Relaxed structures from a DFT study of aniline adsorbed on β-Si3N4(0001) with 6.0 F and 6.0 NH per nm²

They can include metastable forms and reference structures, such as a clean host or a free molecule. Learned potentials proposed many of the starting structures, and made any amorphous part.

A slab (C6F9H34N61Si45), relaxed in r2SCAN+rVV10 with the first 60 atoms held:
155
Lattice="13.1581 0 0 -6.5791 11.3953 0 0 0 29" pbc="T T F"
H 10.907 0.976 5
H 6.859 1.361 5
H 1.971 1.461 5
H 4.328 4.775 5
H 0.28 5.159 5
H 8.55 5.26 5
H -2.251 8.573 5
H 6.859 8.957 5
H 1.971 9.058 5
H 4.546 1.866 5.36
H -0.657 2.727 5.36
H 9.268 3.005 5.359
H -2.033 5.664 5.36
H 5.922 6.525 5.36
H 2.689 6.803 5.359
H 4.546 9.463 5.36
H -0.657 10.323 5.36
H -3.89 10.602 5.359
N 8.772 0 6.197
Si 10.487 0.212 6.197
Si 7.731 1.379 6.197
Si 1.52 2.207 6.197
N -0.203 2.392 6.197
N 4.609 2.426 6.197
N 8.752 2.779 6.197
N 2.193 3.798 6.197
Si 3.908 4.011 6.197
Si 1.152 5.177 6.197
Si 8.099 6.006 6.197
N -1.97 6.225 6.197
N 6.376 6.191 6.197
N 2.173 6.577 6.197
N -4.386 7.597 6.197
Si -2.672 7.809 6.197
Si 7.731 8.975 6.197
Si 1.52 9.804 6.197
N -0.203 9.989 6.197
N 4.609 10.023 6.197
N -4.406 10.375 6.197
N 4.386 0 7.649
N 10.985 1.02 7.649
N 1.97 1.372 7.649
N 6.782 1.406 7.649
Si 5.059 1.591 7.649
Si -1.152 2.42 7.649
Si 9.251 3.586 7.649
N -2.193 3.799 7.649
N 4.406 4.818 7.649
N 0.203 5.205 7.649
N 8.549 5.171 7.649
Si -1.52 5.389 7.649
Si 5.427 6.218 7.649
Si 2.672 7.384 7.649
N 4.386 7.597 7.649
N -2.173 8.617 7.649
N 1.97 8.969 7.649
N 6.782 9.003 7.649
Si 5.059 9.188 7.649
Si -1.152 10.017 7.649
Si -3.908 11.183 7.649
N 8.771 0 9.105
Si 10.488 0.201 9.091
Si 7.737 1.385 9.093
Si 1.51 2.209 9.093
N -0.218 2.388 9.102
N 4.622 2.414 9.105
N 8.754 2.794 9.102
N 2.194 3.797 9.106
Si 3.912 3.998 9.094
Si 1.161 5.183 9.092
Si 8.087 6.011 9.092
N -1.958 6.215 9.102
N 6.359 6.185 9.105
N 2.178 6.592 9.105
N -4.387 7.598 9.103
Si -2.67 7.799 9.089
Si 7.739 8.985 9.094
Si 1.509 9.807 9.093
N -0.218 9.984 9.105
N 4.622 10.012 9.105
N -4.405 10.393 9.105
N 10.95 1.028 10.534
N 1.985 1.395 10.54
N 6.793 1.376 10.54
N 4.373 4.821 10.541
N 0.216 5.172 10.537
N 8.57 5.198 10.536
N -2.207 8.623 10.53
N 1.994 8.996 10.539
N 6.796 8.974 10.542
Si 5.074 1.587 10.578
Si -1.169 2.41 10.562
Si 9.245 3.607 10.563
Si -1.501 5.388 10.566
Si 5.415 6.202 10.573
Si 2.665 7.402 10.571
Si 5.079 9.186 10.572
Si -1.163 10.003 10.573
Si -3.914 11.197 10.575
N -2.195 3.802 10.66
N 4.387 7.597 10.675
N -2.194 11.393 10.666
N -0.154 2.37 11.937
N 8.702 2.745 11.938
N 6.437 6.15 11.948
N -1.97 6.294 11.94
N 2.11 6.542 11.946
N -0.144 9.959 11.949
N 4.615 10.097 11.946
Si 10.466 0.23 11.979
Si 7.737 1.357 11.977
Si 1.529 2.22 11.978
N 4.598 2.479 11.954
Si 3.888 4.01 11.981
Si 1.149 5.149 11.981
Si 8.124 6.017 11.981
Si -2.693 7.824 11.972
Si 7.733 8.952 11.987
Si 1.54 9.817 11.983
N -4.458 10.34 11.955
N 8.774 0 12.133
N 2.191 3.795 12.14
N -4.386 7.596 12.135
H 4.558 1.941 12.828
H -0.622 2.605 12.803
H 9.143 3.031 12.803
H -1.94 5.775 12.809
H 5.972 6.405 12.811
H 2.555 6.824 12.811
H 4.638 9.573 12.812
H -0.615 10.17 12.825
H -3.962 10.573 12.81
F -2.219 8.673 13.226
F 10.927 1.069 13.256
F 1.968 1.401 13.272
F 6.813 1.368 13.274
F 4.346 4.846 13.266
F 0.192 5.13 13.258
F 8.62 5.196 13.257
F 6.772 8.924 13.261
F 2.039 9 13.261
N 4.407 1.435 14.843
H 5.248 1.939 15.081
H 3.576 1.96 15.073
C 4.386 0.113 15.303
H -0.051 11.316 15.357
H -4.34 11.379 15.352
C -3.409 10.85 15.519
C -0.998 10.813 15.522
C -3.421 9.538 15.974
C -1.026 9.502 15.977
H -4.373 9.047 16.144
H -0.09 8.983 16.148
C -2.234 8.857 16.214
H -2.249 7.834 16.568

A slab (C6F9H34N61Si45), relaxed in r2SCAN+rVV10 with the first 60 atoms held:
155
Lattice="13.1581 0 0 -6.5791 11.3953 0 0 0 29" pbc="T T F"
H 10.907 0.976 5
H 6.859 1.361 5
H 1.971 1.461 5
H 4.328 4.775 5
H 0.28 5.159 5
H 8.55 5.26 5
H -2.251 8.573 5
H 6.859 8.957 5
H 1.971 9.058 5
H 4.546 1.866 5.36
H -0.657 2.727 5.36
H 9.268 3.005 5.359
H -2.033 5.664 5.36
H 5.922 6.525 5.36
H 2.689 6.803 5.359
H 4.546 9.463 5.36
H -0.657 10.323 5.36
H -3.89 10.602 5.359
N 8.772 0 6.197
Si 10.487 0.212 6.197
Si 7.731 1.379 6.197
Si 1.52 2.207 6.197
N -0.203 2.392 6.197
N 4.609 2.426 6.197
N 8.752 2.779 6.197
N 2.193 3.798 6.197
Si 3.908 4.011 6.197
Si 1.152 5.177 6.197
Si 8.099 6.006 6.197
N -1.97 6.225 6.197
N 6.376 6.191 6.197
N 2.173 6.577 6.197
N -4.386 7.597 6.197
Si -2.672 7.809 6.197
Si 7.731 8.975 6.197
Si 1.52 9.804 6.197
N -0.203 9.989 6.197
N 4.609 10.023 6.197
N -4.406 10.375 6.197
N 4.386 0 7.649
N 10.985 1.02 7.649
N 1.97 1.372 7.649
N 6.782 1.406 7.649
Si 5.059 1.591 7.649
Si -1.152 2.42 7.649
Si 9.251 3.586 7.649
N -2.193 3.799 7.649
N 4.406 4.818 7.649
N 0.203 5.205 7.649
N 8.549 5.171 7.649
Si -1.52 5.389 7.649
Si 5.427 6.218 7.649
Si 2.672 7.384 7.649
N 4.386 7.597 7.649
N -2.173 8.617 7.649
N 1.97 8.969 7.649
N 6.782 9.003 7.649
Si 5.059 9.188 7.649
Si -1.152 10.017 7.649
Si -3.908 11.183 7.649
N 8.773 0.001 9.103
Si 10.49 0.201 9.094
Si 7.741 1.386 9.091
Si 1.509 2.212 9.091
N -0.22 2.387 9.105
N 4.622 2.417 9.102
N 8.756 2.796 9.105
N 2.193 3.799 9.104
Si 3.91 4.002 9.093
Si 1.16 5.185 9.093
Si 8.085 6.009 9.094
N -1.959 6.213 9.105
N 6.358 6.185 9.105
N 2.177 6.592 9.105
N 8.77 7.597 9.106
Si -2.671 7.798 9.092
Si 7.737 8.983 9.093
Si 1.51 9.808 9.089
N -0.218 9.983 9.102
N 4.623 10.013 9.105
N -4.402 10.39 9.102
N 10.953 1.022 10.542
N 1.994 1.399 10.534
N 6.796 1.374 10.536
N 4.373 4.824 10.54
N 0.215 5.17 10.539
N 8.568 5.198 10.541
N -2.208 8.623 10.536
N 1.992 8.995 10.53
N 6.794 8.979 10.54
Si 5.08 1.586 10.564
Si -1.164 2.404 10.572
Si 9.242 3.605 10.572
Si -1.502 5.386 10.571
Si 5.417 6.208 10.578
Si 2.665 7.401 10.573
Si 5.075 9.186 10.575
Si -1.162 10.001 10.566
Si -3.908 11.203 10.562
N 4.39 0 10.66
N -2.194 3.798 10.675
N 4.385 7.599 10.666
N -0.142 2.35 11.946
N 4.606 2.486 11.938
N 8.687 2.746 11.948
N -1.969 6.297 11.946
N 2.118 6.541 11.949
N -0.143 9.954 11.94
N -4.449 10.344 11.937
Si 10.465 0.222 11.987
Si 7.728 1.351 11.981
Si 1.545 2.217 11.979
Si 3.886 4.017 11.977
Si 1.153 5.153 11.983
Si 8.107 6.023 11.981
N 6.427 6.173 11.953
Si -2.695 7.826 11.981
Si 7.738 8.961 11.977
Si 1.543 9.815 11.972
N 4.604 10.086 11.955
N 8.771 0 12.135
N 2.192 3.796 12.133
N -4.388 7.6 12.14
H 4.632 1.962 12.803
H -0.607 2.592 12.812
H 9.139 3.021 12.811
H -1.947 5.771 12.811
H 5.981 6.478 12.827
H 2.535 6.843 12.824
H 4.557 9.54 12.81
H -0.608 10.188 12.809
H -4.011 10.631 12.803
F 2.041 8.979 13.225
F 10.921 1.069 13.261
F 6.769 1.332 13.257
F 2.042 1.398 13.256
F 4.357 4.812 13.274
F 0.196 5.13 13.261
F 8.603 5.209 13.265
F -2.232 8.664 13.258
F 6.81 8.992 13.272
N 5.617 6.877 14.839
H 5.631 5.899 15.085
H 6.489 7.334 15.062
C 4.486 7.563 15.296
H 5.449 9.487 15.324
H 3.248 5.806 15.369
C 3.287 6.879 15.525
C 4.526 8.947 15.499
C 2.168 7.563 15.98
C 3.398 9.619 15.953
H 3.45 10.69 16.112
H 1.252 7.012 16.161
C 2.215 8.933 16.205
H 1.339 9.461 16.56

A slab (C6F9H34N61Si45), relaxed in r2SCAN+rVV10 with the first 60 atoms held:
155
Lattice="13.1581 0 0 -6.5791 11.3953 0 0 0 29" pbc="T T F"
H 10.907 0.976 5
H 6.859 1.361 5
H 1.971 1.461 5
H 4.328 4.775 5
H 0.28 5.159 5
H 8.55 5.26 5
H -2.251 8.573 5
H 6.859 8.957 5
H 1.971 9.058 5
H 4.546 1.866 5.36
H -0.657 2.727 5.36
H 9.268 3.005 5.359
H -2.033 5.664 5.36
H 5.922 6.525 5.36
H 2.689 6.803 5.359
H 4.546 9.463 5.36
H -0.657 10.323 5.36
H -3.89 10.602 5.359
N 8.772 0 6.197
Si 10.487 0.212 6.197
Si 7.731 1.379 6.197
Si 1.52 2.207 6.197
N -0.203 2.392 6.197
N 4.609 2.426 6.197
N 8.752 2.779 6.197
N 2.193 3.798 6.197
Si 3.908 4.011 6.197
Si 1.152 5.177 6.197
Si 8.099 6.006 6.197
N -1.97 6.225 6.197
N 6.376 6.191 6.197
N 2.173 6.577 6.197
N -4.386 7.597 6.197
Si -2.672 7.809 6.197
Si 7.731 8.975 6.197
Si 1.52 9.804 6.197
N -0.203 9.989 6.197
N 4.609 10.023 6.197
N -4.406 10.375 6.197
N 4.386 0 7.649
N 10.985 1.02 7.649
N 1.97 1.372 7.649
N 6.782 1.406 7.649
Si 5.059 1.591 7.649
Si -1.152 2.42 7.649
Si 9.251 3.586 7.649
N -2.193 3.799 7.649
N 4.406 4.818 7.649
N 0.203 5.205 7.649
N 8.549 5.171 7.649
Si -1.52 5.389 7.649
Si 5.427 6.218 7.649
Si 2.672 7.384 7.649
N 4.386 7.597 7.649
N -2.173 8.617 7.649
N 1.97 8.969 7.649
N 6.782 9.003 7.649
Si 5.059 9.188 7.649
Si -1.152 10.017 7.649
Si -3.908 11.183 7.649
Si 10.488 0.201 9.092
Si 7.74 1.384 9.089
Si 1.51 2.21 9.092
N -0.218 2.386 9.103
N 4.62 2.415 9.106
N 8.757 2.793 9.102
N 2.193 3.798 9.106
Si 3.91 4 9.094
Si 1.16 5.184 9.092
Si 8.088 6.01 9.092
N -1.956 6.215 9.104
N 6.359 6.185 9.105
N 2.177 6.592 9.105
N -4.386 7.597 9.104
Si -2.668 7.8 9.092
Si 7.739 8.982 9.092
Si 1.508 9.806 9.095
N -0.219 9.982 9.105
N 4.621 10.012 9.104
N -4.403 10.391 9.103
N 2.193 11.394 9.102
N 10.951 1.027 10.535
N 1.994 1.395 10.537
N 6.795 1.372 10.529
N 4.368 4.826 10.54
N 0.216 5.168 10.537
N 8.572 5.196 10.535
N -2.206 8.623 10.537
N 1.988 8.994 10.541
N 6.794 8.972 10.537
Si 5.08 1.586 10.572
Si -1.165 2.406 10.567
Si 9.246 3.602 10.567
Si -1.501 5.387 10.569
Si 5.414 6.204 10.571
Si 2.663 7.402 10.573
Si 5.077 9.187 10.572
Si -1.159 10.002 10.576
Si -3.911 11.196 10.569
N -2.192 3.8 10.667
N 4.385 7.598 10.674
N -2.192 11.393 10.67
N -0.144 2.357 11.942
N 4.61 2.492 11.948
N 8.697 2.742 11.938
N 6.435 6.149 11.947
N -1.967 6.295 11.945
N 2.11 6.538 11.947
N 4.615 10.098 11.946
N -4.463 10.336 11.945
Si 10.464 0.23 11.982
Si 7.733 1.352 11.971
Si 1.54 2.216 11.976
Si 3.889 4.02 11.984
Si 1.149 5.147 11.982
Si 8.123 6.013 11.98
Si -2.695 7.822 11.978
Si 7.729 8.946 11.981
Si 1.541 9.817 11.989
N -0.145 9.959 11.955
N 8.774 0 12.132
N 2.194 3.793 12.143
N 8.77 7.593 12.13
H 4.702 1.992 12.826
H -0.612 2.589 12.809
H 9.126 3.028 12.809
H -1.948 5.769 12.81
H 5.974 6.41 12.809
H 2.536 6.837 12.815
H 4.634 9.573 12.812
H -0.589 10.275 12.814
H -3.967 10.578 12.795
F 6.759 1.349 13.22
F 10.928 1.073 13.254
F 2.012 1.39 13.263
F 4.347 4.854 13.268
F 0.192 5.125 13.258
F 8.621 5.194 13.255
F -2.248 8.661 13.256
F 6.769 8.921 13.254
F 2.053 8.991 13.254
H 3.116 2.097 14.927
H -2.846 11.15 14.926
H -1.034 9.497 15.175
C 4.71 0.068 15.282
C -0.847 10.533 15.431
N 3.902 2.342 15.506
H 4.17 3.31 15.457
C 4.918 1.412 15.625
C 0.399 10.916 15.915
H 1.193 10.188 16.024
C 6.168 1.785 16.137
C 7.181 0.851 16.273
H 6.338 2.819 16.417
H 8.142 1.165 16.662

A slab (C6F9H34N61Si45), relaxed in r2SCAN+rVV10 with the first 60 atoms held:
155
Lattice="13.1581 0 0 -6.5791 11.3953 0 0 0 29" pbc="T T F"
H 10.907 0.976 5
H 6.859 1.361 5
H 1.971 1.461 5
H 4.328 4.775 5
H 0.28 5.159 5
H 8.55 5.26 5
H -2.251 8.573 5
H 6.859 8.957 5
H 1.971 9.058 5
H 4.546 1.866 5.36
H -0.657 2.727 5.36
H 9.268 3.005 5.359
H -2.033 5.664 5.36
H 5.922 6.525 5.36
H 2.689 6.803 5.359
H 4.546 9.463 5.36
H -0.657 10.323 5.36
H -3.89 10.602 5.359
N 8.772 0 6.197
Si 10.487 0.212 6.197
Si 7.731 1.379 6.197
Si 1.52 2.207 6.197
N -0.203 2.392 6.197
N 4.609 2.426 6.197
N 8.752 2.779 6.197
N 2.193 3.798 6.197
Si 3.908 4.011 6.197
Si 1.152 5.177 6.197
Si 8.099 6.006 6.197
N -1.97 6.225 6.197
N 6.376 6.191 6.197
N 2.173 6.577 6.197
N -4.386 7.597 6.197
Si -2.672 7.809 6.197
Si 7.731 8.975 6.197
Si 1.52 9.804 6.197
N -0.203 9.989 6.197
N 4.609 10.023 6.197
N -4.406 10.375 6.197
N 4.386 0 7.649
N 10.985 1.02 7.649
N 1.97 1.372 7.649
N 6.782 1.406 7.649
Si 5.059 1.591 7.649
Si -1.152 2.42 7.649
Si 9.251 3.586 7.649
N -2.193 3.799 7.649
N 4.406 4.818 7.649
N 0.203 5.205 7.649
N 8.549 5.171 7.649
Si -1.52 5.389 7.649
Si 5.427 6.218 7.649
Si 2.672 7.384 7.649
N 4.386 7.597 7.649
N -2.173 8.617 7.649
N 1.97 8.969 7.649
N 6.782 9.003 7.649
Si 5.059 9.188 7.649
Si -1.152 10.017 7.649
Si -3.908 11.183 7.649
N 8.772 0 9.104
Si 10.489 0.203 9.092
Si 7.739 1.386 9.092
Si 1.508 2.21 9.094
N -0.22 2.385 9.104
N 4.62 2.415 9.105
N 8.755 2.794 9.103
N 2.193 3.797 9.105
Si 3.909 4 9.092
Si 1.16 5.184 9.09
Si 8.089 6.009 9.093
N -1.958 6.213 9.105
N 6.361 6.184 9.103
N 2.179 6.591 9.102
N -4.386 7.597 9.104
Si -2.669 7.798 9.094
Si 7.74 8.983 9.092
Si 1.51 9.808 9.092
N -0.219 9.983 9.105
N 4.623 10.014 9.103
N -4.403 10.392 9.105
N 10.953 1.026 10.538
N 1.987 1.396 10.543
N 6.793 1.372 10.537
N 4.371 4.826 10.537
N 0.215 5.172 10.53
N 8.571 5.196 10.537
N -2.21 8.622 10.54
N 1.996 8.995 10.534
N 6.796 8.971 10.537
Si 5.077 1.587 10.57
Si -1.163 2.408 10.573
Si 9.245 3.602 10.569
Si -1.502 5.387 10.575
Si 5.417 6.204 10.568
Si 2.67 7.402 10.565
Si 5.079 9.185 10.568
Si -1.164 10 10.572
Si -3.916 11.199 10.573
N -2.194 3.798 10.668
N 4.39 7.598 10.665
N -2.194 11.394 10.675
N 4.611 2.499 11.945
N 8.692 2.741 11.944
N 6.435 6.155 11.943
N 2.122 6.542 11.937
N -0.141 9.946 11.945
N 4.611 10.091 11.943
N -4.469 10.339 11.948
Si 10.465 0.224 11.979
Si 7.729 1.35 11.981
Si 1.535 2.224 11.983
N -0.149 2.369 11.952
Si 3.885 4.027 11.981
Si 1.152 5.156 11.971
Si 8.122 6.014 11.982
N -1.97 6.29 11.953
Si -2.691 7.818 11.986
Si 7.729 8.944 11.982
Si 1.546 9.812 11.979
N 2.193 3.8 12.137
N 8.772 7.593 12.138
N 2.192 11.392 12.132
H 4.655 1.979 12.812
H -0.594 2.699 12.805
H 9.147 3.024 12.803
H -1.916 5.777 12.829
H 5.969 6.397 12.808
H 2.539 6.839 12.809
H 4.635 9.567 12.809
H -0.607 10.175 12.814
H -3.997 10.596 12.806
F 0.188 5.159 13.228
F 10.924 1.05 13.261
F 6.77 1.329 13.255
F 2.028 1.405 13.268
F 4.347 4.859 13.263
F 8.6 5.188 13.258
F -2.235 8.667 13.258
F 6.768 8.923 13.255
F 2.044 8.992 13.254
H 10.306 3.099 14.751
H -0.713 1.929 15.065
C -2.002 3.648 15.143
C -0.798 2.98 15.321
H -3.082 5.499 15.361
H 1.667 2.19 15.457
C -2.136 4.989 15.492
C 0.31 3.651 15.857
C -1.042 5.648 16.048
N 1.507 2.985 16.055
H 2.321 3.571 16.146
C 0.163 4.992 16.235
H -1.129 6.689 16.335
H 1.01 5.519 16.663
